Crystal record: YCuP (P-62m)

This crystal was derived from YRuP (P-62m; itself a constructed crystal) by replacing Ru by Cu.

r2SCAN: meta-GGA DFT (our DFT code), gave the structure
HSE06: hybrid DFT (our DFT code), at the r2SCAN geometry
PBEsol: plane-wave DFT (our DFT code), relaxed for itself
PET-OMat-S: machine-learned potential, relaxed for itself

Computing times, on virtual CPUs of a shared AMD EPYC server
Method | k-points | One run
r2SCAN (our DFT code) | 6×6×9 | 64 s on 1 CPU
PBEsol (our DFT code) | 6×6×9 | 22 s on 1 CPU
MS-PBEl (VASP) | 6×6×9 | not given
r2SCAN+SOC (our DFT code) | 6×6×9 | 2.5 min on 12 CPUs
HSE06 (our DFT code) | 6×6×9 | 56 s on 8 CPUs
PET-OMat-S | n/a | under 1 s on 1 CPU
One run is the wall time to compute the 9-atom cell from scratch, at fixed geometry with those k-points, plus any analysis of its bands, orbitals and charges, which differs between methods.

A machine-learned potential finds that this structure, once disturbed, distorts and gains at least 6 meV per atom. The formation energy's elemental references include orthorhombic P. HSE06 tends to make a metal's bands too wide and its moments too large, so a GGA is often nearer to measurement. The density of states is a broadened average over interpolated bands, and can be 20% or more from the value at the Fermi level itself.

The crystal is hexagonal (P-62m). Its primitive cell in fractional coordinates:
a, b, c = 6.827, 6.827, 3.859 Å; α, β, γ = 90°, 90°, 120°
P 0 0 0
P 0.6667 0.3333 0.5
P 0.3333 0.6667 0.5
Y 0 0.5929 0
Y 0.5929 0 0
Y 0.4071 0.4071 0
Cu 0 0.228 0.5
Cu 0.228 0 0.5
Cu 0.772 0.772 0.5

Property | Method and value
Formation energy (eV/atom) | r2SCAN gives −0.888, PBEsol gives −0.874, PET-OMat-S gives −0.851
Volume per atom (Å³) | r2SCAN gives 17.30, PBEsol gives 16.60, PET-OMat-S gives 17.26
Density of states at E_F (states/eV per atom) | r2SCAN gives 0.79, HSE06 gives 0.72, PBEsol gives 0.82
Highest phonon at Γ (cm⁻¹) | PBEsol gives 346, PET-OMat-S gives 326

It has no band gap in r2SCAN. It has none in HSE06 either.

At 0 K, PBEsol finds it unstable, with imaginary vibration at the zone centre (down to 77i cm⁻¹).